Relaxed point defects in Pb2SbI (R-3m)

Each is one defect in a periodic cell, named by the atoms that it adds and removes. Nearby atoms may have rearranged, and its site needn't be the most stable one. Unless it was free, the lattice is the bulk crystal's, which may come from another functional.

One interstitial Ga atom (GaI12Pb24Sb12, charge +3), relaxed in r2SCAN+rVV10:
49
Lattice="-9.2028 2.6566 -7.7628 -2.3007 -9.2981 -7.7628 -11.5035 1.3283 7.7628" pbc="T T T"
I -11.46 -3.993 -11.646
Pb -11.655 -6.719 -9.478
Pb -6.922 -6.613 -9.374
Pb -13.758 -2.679 -9.37
Pb -9.171 -2.69 -9.379
Sb -9.322 -5.378 -7.859
Sb -18.398 -5.227 -7.843
Sb -11.45 -1.35 -7.772
Sb -13.85 -5.354 -7.746
Pb -9.245 -8.016 -6.118
Pb -4.56 -7.913 -6.097
Pb -20.716 -3.998 -6.128
Pb -11.574 -4.011 -6.106
Pb -16.087 -3.924 -6.111
Pb -13.743 0.025 -6.149
Pb -9.151 -0.003 -6.086
Pb -7.278 -4.209 -6.004
I -11.513 1.324 -3.963
I -16.114 1.395 -3.961
I -11.544 -6.673 -3.891
I -6.88 -6.717 -3.898
I -16.084 -6.593 -3.862
I -18.462 -2.69 -3.949
I -13.756 -2.697 -3.945
I -9.246 -2.616 -3.898
I -6.894 1.369 -3.875
I -4.665 -2.684 -3.674
Pb -16.105 -1.323 -2.052
Pb -9.087 -5.26 -1.798
Pb -2.304 -1.341 -1.663
Pb -13.785 -5.32 -1.599
Pb -11.532 -1.336 -1.599
Pb -6.9 -1.276 -1.594
Pb -13.822 2.638 -1.606
Pb -18.39 2.66 -1.594
Sb -11.41 -4.036 -0.09
Sb -6.873 -3.969 -0.041
Sb -16.101 -3.851 -0.008
Sb -18.283 -0.068 0.02
Sb -13.922 -0.065 -0.023
Sb -9.262 -0.01 0.014
Sb -4.58 0.047 -0.005
Sb -20.697 3.982 0.001
Ga -16.104 -1.341 1.185
Pb -9.14 -2.669 1.649
Pb -11.552 1.304 1.725
Pb -13.445 -2.813 1.756
Pb -16.06 1.706 1.789
I -11.458 -1.343 3.886

One interstitial Ga atom (GaI12Pb24Sb12, charge -1), relaxed in r2SCAN+rVV10:
49
Lattice="-9.2028 2.6566 -7.7628 -2.3007 -9.2981 -7.7628 -11.5035 1.3283 7.7628" pbc="T T T"
Sb -11.501 -6.595 -15.447
I -11.57 -3.79 -11.745
Pb -11.558 -6.514 -9.566
Pb -16.076 -6.424 -9.508
Pb -7.028 -6.661 -9.45
Pb -9.366 -2.659 -9.428
Pb -13.852 -2.678 -9.222
Sb -7.036 -1.328 -7.865
Sb -9.306 -5.311 -7.783
Sb -13.798 -5.41 -7.669
Sb -16.193 -1.354 -7.658
Sb -11.552 -1.349 -7.663
Sb -18.348 -5.44 -7.63
Pb -6.995 -3.964 -6.215
Pb -9.287 -7.942 -6.086
Pb -4.572 -7.854 -6.081
Pb -20.669 -3.95 -6.102
Pb -13.868 0.042 -6.067
Pb -9.206 0.013 -6.085
Pb -16.112 -4.061 -6.024
Pb -11.534 -3.999 -6.004
I -6.842 -6.529 -4.013
I -11.544 1.373 -3.958
I -16.2 -6.816 -3.913
I -11.552 -6.696 -3.895
I -9.108 -2.729 -3.924
I -18.514 -2.58 -3.947
I -13.835 -2.639 -3.875
I -6.922 1.242 -3.939
I -16.226 1.381 -3.94
I -4.622 -2.78 -3.415
Pb -13.88 -5.408 -1.768
Pb -16.285 -1.291 -1.825
Pb -11.42 -1.348 -1.76
Pb -9.065 -5.499 -1.631
Pb -6.865 -1.372 -1.566
Pb -2.354 -1.294 -1.482
Pb -18.397 2.734 -1.547
Sb -13.847 0.116 -0.417
Sb -11.46 -4.177 -0.292
Sb -16.166 -4.025 -0.191
Sb -9.197 0.109 -0.149
Sb -4.672 0.077 0.087
Ga -15.419 -1.841 1.35
Pb -9.389 -2.518 1.524
Pb -12.692 -2.059 1.492
Pb -11.535 1.122 1.585
Pb -16.165 0.957 1.671
I -11.508 -1.2 4.397

One interstitial Ga atom (GaI12Pb24Sb12, atomic moments summing to 0.5 μB), loosely relaxed in r2SCAN+rVV10:
49
Lattice="-9.2028 2.6566 -7.7628 -2.3007 -9.2981 -7.7628 -11.5035 1.3283 7.7628" pbc="T T T"
I -11.492 -4.017 -11.666
Pb -11.556 -6.67 -9.498
Pb -6.933 -6.639 -9.42
Pb -13.793 -2.696 -9.401
Pb -9.207 -2.667 -9.406
Sb -9.299 -5.36 -7.831
Sb -18.342 -5.267 -7.776
Sb -4.652 -5.284 -7.754
Sb -11.504 -1.287 -7.816
Sb -13.79 -5.365 -7.726
Sb -6.874 -1.365 -7.732
Pb -9.174 -7.974 -6.154
Pb -4.605 -7.969 -6.138
Pb -7.042 -4.063 -6.144
Pb -11.504 -3.973 -6.119
Pb -20.638 -3.938 -6.138
Pb -16.07 -3.927 -6.141
Pb -13.794 0.009 -6.094
Pb -9.196 0 -6.135
I -6.9 -6.713 -3.903
I -11.467 -6.623 -3.868
I -18.411 -2.662 -3.895
I -13.753 -2.635 -3.886
I -9.255 -2.629 -3.894
I -11.513 1.32 -3.916
I -16.059 1.368 -3.874
I -6.936 1.35 -3.913
I -15.977 -6.31 -3.809
I -5.074 -2.941 -3.806
Pb -9.133 -5.265 -1.706
Pb -16.116 -1.333 -1.697
Pb -2.231 -1.302 -1.71
Pb -13.783 -5.251 -1.598
Pb -11.521 -1.289 -1.623
Pb -6.926 -1.306 -1.645
Pb -13.783 2.619 -1.622
Pb -18.353 2.65 -1.623
Sb -4.552 -0.029 -0.071
Sb -13.787 -7.963 -0.028
Sb -11.4 -3.943 -0.002
Sb -6.836 -3.947 -0.043
Sb -13.832 -0.027 0.046
Sb -9.233 0.032 0.033
Pb -9.114 -2.653 1.639
Pb -13.778 -2.823 1.657
Pb -16.193 1.444 1.673
Pb -11.433 1.366 1.696
Ga -14.113 -0.207 3.045
I -11.172 -1.4 3.938

One interstitial Ga atom (GaI23Pb46Sb23, charge +1), relaxed in r2SCAN+rVV10:
93
Lattice="0 2.6566 15.5255 13.8042 -2.6566 7.7628 11.5035 11.9548 0" pbc="T T T"
Pb 2.31 1.368 1.695
Pb 11.478 9.314 1.673
I 6.889 -1.317 3.924
I 4.604 2.671 3.904
I 9.205 2.697 3.894
I 11.514 6.65 3.891
I 6.909 6.661 3.899
I 13.782 10.639 3.905
Pb 4.627 0.002 6.127
Pb 6.915 3.981 6.138
Pb 11.522 3.976 6.129
Pb 16.137 3.969 6.127
Pb 9.213 7.936 6.096
Pb 13.854 7.939 6.101
Pb 18.416 7.968 6.146
Pb 11.508 11.949 6.13
Pb 9.2 0.042 6.163
Sb 20.721 9.309 7.747
Sb 13.816 -2.637 7.787
Sb 2.281 1.337 7.772
Sb 6.869 1.345 7.806
Sb 11.496 1.347 7.806
Sb 16.134 1.353 7.818
Sb 4.584 5.318 7.775
Sb 9.203 5.316 7.78
Sb 13.815 5.314 7.769
Sb 18.411 5.323 7.779
Sb 11.505 9.287 7.753
Sb 16.107 9.309 7.762
Pb 11.482 -1.305 9.437
Pb 4.567 2.676 9.436
Pb 9.174 2.675 9.438
Pb 13.79 2.675 9.436
Pb 18.409 2.696 9.443
Pb 6.871 6.638 9.418
Pb 11.5 6.631 9.416
Pb 16.096 6.66 9.417
Pb 20.687 6.665 9.424
Pb 9.177 10.465 9.364
Pb 13.808 10.62 9.4
Pb 18.386 10.636 9.424
I 9.189 -0.005 11.663
I 13.791 -0.007 11.662
I 2.292 4.006 11.674
I 6.881 3.993 11.666
I 11.474 3.966 11.652
I 16.1 3.992 11.659
I 9.205 7.954 11.661
I 13.81 7.969 11.65
I 18.405 7.978 11.659
I 22.998 7.979 11.673
I 11.746 11.841 11.709
I 16.119 11.957 11.655
Pb 13.774 5.317 13.839
Pb 6.893 1.338 13.875
Pb 11.508 1.316 13.89
Pb 16.119 1.328 13.867
Pb 4.622 5.316 13.917
Pb 9.2 5.34 13.885
Pb 18.379 5.277 13.855
Pb 6.91 9.267 13.911
Pb 11.528 9.304 13.898
Pb 16.073 9.295 13.871
Pb 20.705 9.293 13.887
Pb 13.855 13.299 13.932
Sb 9.198 2.654 15.534
Sb 13.79 2.665 15.516
Sb 16.038 6.613 15.464
Sb 20.686 6.628 15.509
Sb 11.489 6.663 15.517
Sb 9.199 10.642 15.514
Sb 18.385 10.627 15.532
Sb 4.625 2.672 15.582
Sb 6.912 6.628 15.571
Sb 13.803 10.632 15.56
Sb 22.993 10.621 15.591
Pb 18.31 7.931 17.121
Pb 13.899 0.103 17.166
Pb 6.899 4.018 17.219
Pb 11.479 4.041 17.173
Pb 16.076 4.009 17.179
Pb 9.195 7.994 17.192
Pb 13.777 7.969 17.186
Pb 16.062 11.972 17.207
Pb 20.531 12.049 17.161
Ga 22.916 10.633 18.657
I 13.812 5.33 19.422
I 18.391 5.283 19.414
I 20.388 9.07 19.414
I 16.084 9.29 19.417
I 11.509 1.665 19.496
Pb 13.843 2.695 21.701
Pb 23.056 10.642 21.736
